Relaxed structures: I4/mcm CoSn2(110) on Pnma PdGe(101)

4 cells of CoSn2(110) on 3 of PdGe(101), with [1-10] along [10-1]; the film is strained by −2.5% and −4.0% in the plane and +2.1% along its normal. The learned potential PET-MAD placed the film on the substrate, for up to three pairs of terminations. DFT then relaxed up to 6 Å on each side of the interface, with the rest of the substrate held and the rest of the film rigid, and the same atoms of each slab alone.

The interface (24 Co, 36 Ge, 36 Pd and 48 Sn atoms), relaxed in r2SCAN+rVV10:
144
Lattice="0 8.5411 0 -10.5551 0 0 0 0 38.4" pbc="T T F"
Ge -9.681 4.496 6.572
Ge -6.163 4.496 6.572
Ge -2.644 4.496 6.572
Ge -9.673 0.857 7.095
Ge -6.154 0.857 7.095
Ge -2.636 0.857 7.095
Pd -7.913 2.71 7.366
Pd -4.395 2.71 7.366
Pd -0.877 2.71 7.366
Pd -9.679 6.882 7.501
Pd -6.16 6.882 7.501
Pd -2.642 6.882 7.501
Pd -7.92 0.208 8.964
Pd -4.402 0.208 8.964
Pd -0.884 0.208 8.964
Pd -9.677 4.379 9.048
Pd -6.158 4.379 9.048
Pd -2.64 4.379 9.048
Ge -7.919 6.243 9.12
Ge -4.401 6.243 9.12
Ge -0.883 6.243 9.12
Ge -7.918 2.654 9.805
Ge -4.399 2.654 9.805
Ge -0.881 2.654 9.805
Ge -9.678 0.507 10.742
Ge -6.16 0.507 10.742
Ge -2.642 0.507 10.742
Ge -9.675 5.48 11.408
Ge -6.156 5.48 11.408
Ge -2.638 5.48 11.408
Pd -9.675 2.99 11.612
Pd -6.157 2.99 11.612
Pd -2.639 2.99 11.612
Pd -7.916 7.289 11.58
Pd -4.398 7.289 11.58
Pd -0.88 7.289 11.58
Pd -9.685 0.493 13.242
Pd -6.158 0.502 13.211
Pd -2.631 0.493 13.242
Pd -7.952 4.794 13.198
Pd -4.362 4.794 13.198
Pd -0.88 4.79 13.215
Ge -7.931 2.324 13.438
Ge -4.384 2.324 13.438
Ge -0.88 2.308 13.45
Ge -7.876 7.282 14.051
Ge -4.438 7.281 14.051
Ge -0.881 7.292 14.111
Ge -6.157 5.157 14.922
Ge -9.673 5.144 15.016
Ge -2.642 5.144 15.017
Ge -6.157 1.62 15.542
Ge -9.582 1.579 15.7
Ge -2.734 1.579 15.7
Pd -0.88 3.376 15.812
Pd -6.156 7.626 15.849
Pd -7.913 3.398 15.891
Pd -4.403 3.399 15.893
Pd -9.537 7.648 15.862
Pd -2.781 7.648 15.863
Pd -0.88 0.907 17.31
Pd -6.162 5.101 17.349
Ge -0.881 7.038 17.396
Pd -7.607 0.94 17.461
Pd -4.712 0.941 17.464
Pd -9.717 5.152 17.467
Pd -2.598 5.151 17.468
Ge -7.89 6.994 17.857
Ge -4.428 6.992 17.857
Ge -0.881 3.255 18.316
Ge -8.107 3.494 18.475
Ge -4.208 3.493 18.477
Sn -9.452 1.046 19.262
Sn -2.862 1.045 19.26
Sn -6.158 5.8 19.835
Sn -0.881 5.806 19.758
Sn -6.158 1.45 20.052
Co -10.029 3.586 20.197
Co -2.286 3.586 20.199
Co -7.604 7.882 20.209
Co -4.713 7.882 20.208
Co -7.391 3.679 20.648
Co -4.926 3.679 20.648
Co -10.217 7.846 20.819
Co -2.1 7.846 20.82
Sn -8.814 5.763 21.121
Sn -3.503 5.763 21.121
Sn -0.881 1.579 21.326
Sn -6.159 7.305 22.638
Sn -8.716 0.108 22.69
Sn -3.601 0.108 22.69
Sn -8.762 2.923 22.671
Sn -3.556 2.922 22.671
Sn -0.882 4.327 22.779
Sn -6.159 4.352 22.83
Sn -0.881 7.198 22.929
Sn -8.786 5.792 24.203
Sn -3.532 5.792 24.203
Sn -6.159 1.515 24.322
Sn -0.881 1.532 24.279
Co -10.117 3.66 25.033
Co -7.478 3.659 25.035
Co -4.84 3.66 25.033
Co -2.201 3.659 25.035
Co -10.117 7.929 25.035
Co -7.479 7.93 25.033
Co -4.84 7.929 25.035
Co -2.201 7.93 25.033
Sn -8.798 1.525 25.805
Sn -3.52 1.525 25.805
Sn -6.159 5.795 25.805
Sn -0.881 5.795 25.805
Sn -6.161 0.107 27.286
Sn -0.883 0.107 27.286
Sn -6.16 2.945 27.287
Sn -0.882 2.945 27.287
Sn -8.8 4.378 27.286
Sn -3.522 4.378 27.286
Sn -8.799 7.216 27.287
Sn -3.521 7.216 27.287
Sn -8.799 1.525 28.818
Sn -3.521 1.525 28.818
Sn -6.16 5.795 28.818
Sn -0.882 5.795 28.818
Co -10.118 3.66 29.472
Co -7.479 3.661 29.472
Co -4.841 3.66 29.472
Co -2.201 3.661 29.472
Co -10.117 7.931 29.472
Co -7.479 7.931 29.472
Co -4.84 7.931 29.472
Co -2.202 7.931 29.472
Sn -6.16 1.523 30.378
Sn -0.883 1.523 30.378
Sn -8.799 5.794 30.378
Sn -3.522 5.794 30.378
Sn -8.799 0.033 31.849
Sn -3.521 0.033 31.849
Sn -8.798 3.009 31.842
Sn -3.52 3.009 31.842
Sn -6.16 4.303 31.849
Sn -0.882 4.303 31.849
Sn -6.159 7.279 31.842
Sn -0.881 7.279 31.842

The strained slab of I4/mcm CoSn2(110) alone (24 Co and 48 Sn atoms), relaxed in r2SCAN+rVV10:
72
Lattice="0 8.5411 0 -10.5551 0 0 0 0 25.6" pbc="T T F"
Sn -8.803 1.487 6.661
Sn -3.518 1.487 6.66
Sn -6.16 5.757 6.66
Sn -0.883 5.757 6.66
Co -10.119 3.622 7.702
Co -7.48 3.622 7.701
Co -4.841 3.622 7.701
Co -2.202 3.622 7.703
Co -10.119 7.893 7.702
Co -7.48 7.893 7.701
Co -4.84 7.893 7.702
Co -2.202 7.893 7.702
Sn -6.16 1.486 7.945
Sn -0.883 1.487 7.962
Sn -8.799 5.757 7.951
Sn -3.522 5.757 7.954
Sn -8.798 0.062 9.805
Sn -3.522 0.063 9.806
Sn -8.798 2.91 9.805
Sn -3.522 2.91 9.805
Sn -6.16 4.333 9.805
Sn -0.882 4.334 9.806
Sn -6.16 7.18 9.804
Sn -0.882 7.18 9.806
Sn -6.16 1.485 11.256
Sn -0.882 1.485 11.254
Sn -8.799 5.756 11.255
Sn -3.521 5.756 11.255
Co -10.118 3.621 12.072
Co -7.479 3.62 12.073
Co -4.841 3.621 12.072
Co -2.202 3.62 12.073
Co -10.118 7.89 12.073
Co -7.48 7.891 12.072
Co -4.841 7.89 12.073
Co -2.202 7.891 12.072
Sn -8.799 1.486 12.843
Sn -3.521 1.486 12.843
Sn -6.16 5.756 12.843
Sn -0.882 5.756 12.843
Sn -6.162 0.068 14.325
Sn -0.884 0.068 14.325
Sn -6.161 2.906 14.325
Sn -0.883 2.906 14.325
Sn -8.801 4.339 14.325
Sn -3.523 4.339 14.325
Sn -8.8 7.177 14.325
Sn -3.522 7.177 14.325
Sn -8.8 1.486 15.856
Sn -3.522 1.486 15.856
Sn -6.161 5.756 15.856
Sn -0.883 5.756 15.856
Co -10.119 3.621 16.511
Co -7.48 3.622 16.51
Co -4.842 3.621 16.511
Co -2.202 3.622 16.51
Co -10.118 7.892 16.51
Co -7.48 7.892 16.511
Co -4.841 7.892 16.51
Co -2.203 7.892 16.511
Sn -6.161 1.484 17.416
Sn -0.884 1.484 17.416
Sn -8.8 5.755 17.416
Sn -3.523 5.755 17.416
Sn -8.799 2.97 18.881
Sn -3.521 2.97 18.881
Sn -6.161 4.264 18.888
Sn -0.883 4.264 18.888
Sn -6.16 7.24 18.881
Sn -0.882 7.24 18.881
Sn -8.8 8.535 18.888
Sn -3.522 8.535 18.888

The interface (24 Co, 36 Ge, 36 Pd and 48 Sn atoms), relaxed in r2SCAN+rVV10:
144
Lattice="0 8.5411 0 -10.5551 0 0 0 0 38.4" pbc="T T F"
Ge -7.918 1.617 6.739
Ge -4.4 1.617 6.739
Ge -0.882 1.617 6.739
Pd -7.916 4.086 6.86
Pd -4.398 4.086 6.86
Pd -0.88 4.086 6.86
Pd -9.682 8.366 6.878
Pd -6.163 8.366 6.878
Pd -2.645 8.366 6.878
Ge -7.918 6.556 7.368
Ge -4.4 6.556 7.368
Ge -0.882 6.556 7.368
Ge -9.675 4.451 8.471
Ge -6.157 4.451 8.471
Ge -2.639 4.451 8.471
Ge -9.671 0.856 9.086
Ge -6.153 0.856 9.086
Ge -2.634 0.856 9.086
Pd -7.911 2.615 9.337
Pd -4.393 2.615 9.337
Pd -0.875 2.615 9.337
Pd -9.678 6.872 9.36
Pd -6.159 6.872 9.36
Pd -2.641 6.872 9.36
Pd -7.917 0.154 10.928
Pd -4.399 0.154 10.928
Pd -0.88 0.154 10.928
Pd -9.675 4.383 10.97
Pd -6.156 4.383 10.97
Pd -2.638 4.383 10.97
Ge -7.918 6.21 11.111
Ge -4.399 6.21 11.111
Ge -0.881 6.21 11.111
Ge -7.916 2.639 11.784
Ge -4.398 2.639 11.784
Ge -0.88 2.639 11.784
Ge -9.675 0.497 12.711
Ge -6.157 0.497 12.711
Ge -2.639 0.497 12.711
Ge -2.661 5.48 13.348
Ge -9.673 5.488 13.35
Ge -6.137 5.466 13.369
Pd -0.906 7.289 13.504
Pd -9.663 2.996 13.582
Pd -6.13 2.992 13.589
Pd -2.672 2.989 13.587
Pd -7.874 7.278 13.551
Pd -4.406 7.294 13.58
Pd -9.645 0.426 15.116
Pd -7.941 4.806 15.132
Pd -0.902 4.787 15.128
Pd -6.104 0.523 15.182
Pd -2.704 0.525 15.19
Pd -4.356 4.797 15.153
Ge -0.894 2.292 15.316
Ge -7.864 2.314 15.406
Ge -4.438 2.341 15.559
Ge -0.859 7.282 15.969
Ge -7.838 7.347 16.079
Ge -4.45 7.354 16.162
Ge -6.157 5.214 16.869
Ge -9.708 5.224 16.972
Ge -2.625 5.169 16.998
Ge -9.712 1.592 17.308
Ge -2.516 1.687 17.664
Pd -8.101 3.448 17.698
Pd -0.752 3.395 17.71
Pd -2.507 7.642 17.737
Pd -4.362 3.488 17.835
Pd -9.693 7.582 17.757
Pd -6.23 7.783 17.937
Ge -6.337 1.837 18.383
Sn -4.079 0.38 19.52
Sn -6.696 5.069 19.486
Sn -1.114 5.276 19.464
Sn -9.131 0.693 19.763
Co -2.594 2.694 19.877
Sn -3.906 4.888 20.332
Co -5.191 2.692 20.351
Co -7.8 2.806 20.391
Co -10.544 2.854 20.458
Co -7.888 7.116 20.531
Co -2.61 7.053 20.52
Co -10.454 7.153 20.548
Co -5.307 7.003 20.57
Sn -1.335 0.691 20.848
Sn -9.187 4.951 21.024
Sn -6.538 0.639 21.167
Sn -3.865 2.137 22.551
Sn -9.196 2.158 22.65
Sn -6.488 3.517 22.572
Sn -1.304 3.529 22.572
Sn -1.289 6.381 22.647
Sn -3.917 7.745 22.649
Sn -6.561 6.332 22.692
Sn -9.197 7.812 22.714
Sn -6.541 0.695 24.137
Sn -1.276 0.702 24.08
Sn -9.2 4.95 24.099
Sn -3.911 4.941 24.186
Co -10.51 2.822 24.916
Co -7.871 2.821 24.917
Co -5.232 2.822 24.916
Co -2.593 2.821 24.917
Co -10.51 7.092 24.917
Co -7.871 7.093 24.916
Co -5.232 7.092 24.917
Co -2.594 7.093 24.916
Sn -9.19 0.687 25.687
Sn -3.913 0.687 25.687
Sn -6.551 4.957 25.687
Sn -1.274 4.957 25.687
Sn -6.553 2.107 27.169
Sn -1.275 2.107 27.169
Sn -9.192 3.54 27.169
Sn -3.915 3.54 27.169
Sn -9.191 6.378 27.169
Sn -3.914 6.378 27.169
Sn -6.553 7.811 27.169
Sn -1.276 7.811 27.169
Sn -9.191 0.687 28.7
Sn -3.913 0.687 28.7
Sn -6.552 4.958 28.7
Sn -1.275 4.958 28.7
Co -10.511 2.822 29.355
Co -7.871 2.823 29.354
Co -5.233 2.822 29.355
Co -2.594 2.823 29.354
Co -10.51 7.093 29.354
Co -7.872 7.093 29.355
Co -5.233 7.093 29.354
Co -2.595 7.093 29.355
Sn -6.553 0.686 30.26
Sn -1.276 0.686 30.26
Sn -9.192 4.956 30.26
Sn -3.914 4.956 30.26
Sn -9.19 2.171 31.725
Sn -3.913 2.171 31.725
Sn -6.553 3.465 31.732
Sn -1.275 3.465 31.732
Sn -6.551 6.441 31.725
Sn -1.274 6.441 31.725
Sn -9.191 7.736 31.732
Sn -3.914 7.736 31.732

The interface (24 Co, 36 Ge, 36 Pd and 48 Sn atoms), relaxed in r2SCAN+rVV10:
144
Lattice="0 8.5411 0 -10.5551 0 0 0 0 40.32" pbc="T T F"
Ge -9.681 4.496 6.971
Ge -6.163 4.496 6.971
Ge -2.644 4.496 6.971
Ge -9.673 0.857 7.494
Ge -6.154 0.857 7.494
Ge -2.636 0.857 7.494
Pd -7.913 2.71 7.765
Pd -4.395 2.71 7.765
Pd -0.877 2.71 7.765
Pd -9.679 6.882 7.9
Pd -6.16 6.882 7.9
Pd -2.642 6.882 7.9
Pd -7.92 0.208 9.363
Pd -4.402 0.208 9.363
Pd -0.884 0.208 9.363
Pd -9.677 4.379 9.447
Pd -6.158 4.379 9.447
Pd -2.64 4.379 9.447
Ge -7.919 6.243 9.519
Ge -4.401 6.243 9.519
Ge -0.883 6.243 9.519
Ge -7.918 2.654 10.204
Ge -4.399 2.654 10.204
Ge -0.881 2.654 10.204
Ge -9.678 0.507 11.141
Ge -6.16 0.507 11.141
Ge -2.642 0.507 11.141
Ge -9.675 5.48 11.807
Ge -6.156 5.48 11.807
Ge -2.638 5.48 11.807
Pd -9.675 2.99 12.011
Pd -6.157 2.99 12.011
Pd -2.639 2.99 12.011
Pd -7.916 7.289 11.979
Pd -4.398 7.289 11.979
Pd -0.88 7.289 11.979
Pd -9.689 0.489 13.637
Pd -6.152 0.499 13.61
Pd -2.627 0.49 13.642
Pd -7.906 4.802 13.595
Pd -4.403 4.8 13.594
Pd -0.88 4.819 13.61
Ge -7.926 2.319 13.814
Ge -4.382 2.32 13.82
Ge -0.882 2.316 13.822
Ge -7.87 7.287 14.463
Ge -4.438 7.288 14.468
Ge -0.88 7.318 14.512
Ge -9.662 5.158 15.375
Ge -6.149 5.166 15.405
Ge -2.651 5.157 15.381
Ge -6.158 1.604 15.974
Ge -9.586 1.582 16.061
Ge -2.704 1.569 16.107
Pd -7.886 3.417 16.217
Pd -4.41 3.406 16.225
Pd -0.888 3.356 16.171
Pd -9.538 7.636 16.278
Pd -6.159 7.621 16.26
Pd -2.767 7.638 16.292
Pd -7.722 0.901 17.84
Pd -0.803 0.954 17.794
Pd -9.772 5.159 17.809
Pd -2.581 5.157 17.826
Pd -4.624 0.922 17.852
Pd -6.117 5.245 17.885
Ge -0.874 7.085 17.889
Ge -7.944 6.944 18.294
Ge -4.372 6.985 18.333
Ge -8.156 3.431 18.711
Ge -4.216 3.436 18.745
Ge -0.868 3.359 18.696
Sn -2.699 1.051 19.716
Sn -9.502 1.091 19.854
Sn -6.196 1.256 20.158
Sn -1.072 5.801 20.196
Sn -6.268 4.505 20.455
Sn -8.797 7.043 21.128
Sn -3.768 7.191 21.221
Sn -0.997 3.072 21.521
Co -7.697 0.799 22.197
Co -2.392 0.982 22.224
Co -4.945 0.809 22.307
Co -10.205 1.011 22.296
Sn -3.928 3.095 22.251
Co -10.268 5.228 22.331
Co -2.336 5.222 22.343
Sn -8.667 3.104 22.402
Co -7.6 5.281 22.438
Co -4.956 5.304 22.438
Sn -0.999 7.439 22.848
Sn -6.318 7.361 22.907
Sn -6.303 1.666 24.349
Sn -8.946 0.271 24.463
Sn -3.632 0.282 24.467
Sn -1.022 1.699 24.463
Sn -6.278 4.486 24.493
Sn -1.016 4.513 24.485
Sn -8.951 5.932 24.503
Sn -3.622 5.939 24.51
Sn -8.929 3.101 25.979
Sn -3.652 3.101 25.979
Sn -6.29 7.372 25.979
Sn -1.013 7.372 25.979
Co -10.25 0.966 26.751
Co -7.611 0.965 26.753
Co -4.973 0.966 26.751
Co -2.334 0.965 26.753
Co -10.25 5.235 26.753
Co -7.612 5.236 26.751
Co -4.972 5.235 26.753
Co -2.334 5.236 26.751
Sn -6.292 3.101 27.522
Sn -1.014 3.101 27.522
Sn -8.93 7.372 27.522
Sn -3.653 7.372 27.522
Sn -6.293 0.242 28.986
Sn -1.015 0.242 28.986
Sn -8.932 1.683 29.009
Sn -3.655 1.683 29.009
Sn -8.931 4.513 28.986
Sn -3.654 4.513 28.986
Sn -6.294 5.953 29.009
Sn -1.016 5.953 29.009
Sn -6.29 3.074 30.649
Sn -1.013 3.074 30.649
Sn -8.929 7.344 30.649
Sn -3.652 7.344 30.649
Co -10.247 0.955 31.122
Co -7.617 0.957 31.122
Co -4.969 0.955 31.122
Co -2.34 0.957 31.122
Co -10.256 5.227 31.122
Co -7.608 5.226 31.122
Co -4.978 5.227 31.122
Co -2.33 5.226 31.122
Sn -8.928 3.322 32.321
Sn -3.65 3.322 32.321
Sn -6.289 7.593 32.321
Sn -1.011 7.593 32.321
Sn -8.93 0.63 33.423
Sn -3.652 0.63 33.423
Sn -6.291 4.901 33.423
Sn -1.013 4.901 33.423

The strained slab of I4/mcm CoSn2(110) alone (24 Co and 48 Sn atoms), relaxed in r2SCAN+rVV10:
72
Lattice="0 8.5411 0 -10.5551 0 0 0 0 26.88" pbc="T T F"
Sn -9.236 1.067 6.614
Sn -3.325 1.065 6.613
Sn -1.002 5.582 6.807
Sn -6.28 1.359 7.016
Sn -6.282 4.237 7.468
Sn -8.98 7.127 7.991
Sn -3.583 7.125 7.989
Sn -1.003 2.958 8.138
Co -7.678 0.816 9.079
Co -4.884 0.816 9.079
Co -10.218 0.973 9.129
Co -2.345 0.974 9.129
Co -10.251 5.16 9.13
Co -2.311 5.16 9.129
Co -7.661 5.312 9.196
Co -4.902 5.312 9.196
Sn -8.732 3.08 9.326
Sn -3.83 3.08 9.325
Sn -6.281 7.344 9.586
Sn -1.004 7.367 9.591
Sn -6.281 1.654 11.147
Sn -8.933 0.236 11.281
Sn -3.628 0.236 11.281
Sn -1.004 1.673 11.27
Sn -6.281 4.499 11.251
Sn -1.004 4.473 11.274
Sn -8.96 5.923 11.313
Sn -3.602 5.923 11.313
Sn -8.919 3.075 12.772
Sn -3.641 3.075 12.772
Sn -6.28 7.346 12.772
Sn -1.003 7.346 12.772
Co -10.24 0.94 13.543
Co -7.601 0.939 13.545
Co -4.963 0.94 13.543
Co -2.324 0.939 13.545
Co -10.24 5.21 13.545
Co -7.601 5.211 13.543
Co -4.962 5.21 13.545
Co -2.324 5.211 13.543
Sn -6.282 3.075 14.315
Sn -1.004 3.075 14.315
Sn -8.92 7.346 14.315
Sn -3.643 7.346 14.315
Sn -6.282 0.217 15.779
Sn -1.005 0.217 15.779
Sn -8.922 1.657 15.802
Sn -3.645 1.657 15.802
Sn -8.921 4.487 15.779
Sn -3.644 4.487 15.779
Sn -6.283 5.928 15.802
Sn -1.006 5.928 15.802
Sn -6.28 3.048 17.442
Sn -1.003 3.048 17.442
Sn -8.919 7.318 17.442
Sn -3.641 7.318 17.442
Co -10.236 0.929 17.915
Co -7.607 0.931 17.914
Co -4.959 0.929 17.915
Co -2.329 0.931 17.914
Co -10.246 5.202 17.914
Co -7.598 5.2 17.915
Co -4.968 5.202 17.914
Co -2.32 5.2 17.915
Sn -8.918 3.297 19.113
Sn -3.64 3.297 19.113
Sn -6.279 7.567 19.113
Sn -1.001 7.567 19.113
Sn -8.919 0.605 20.216
Sn -3.642 0.605 20.216
Sn -6.281 4.875 20.216
Sn -1.003 4.875 20.216
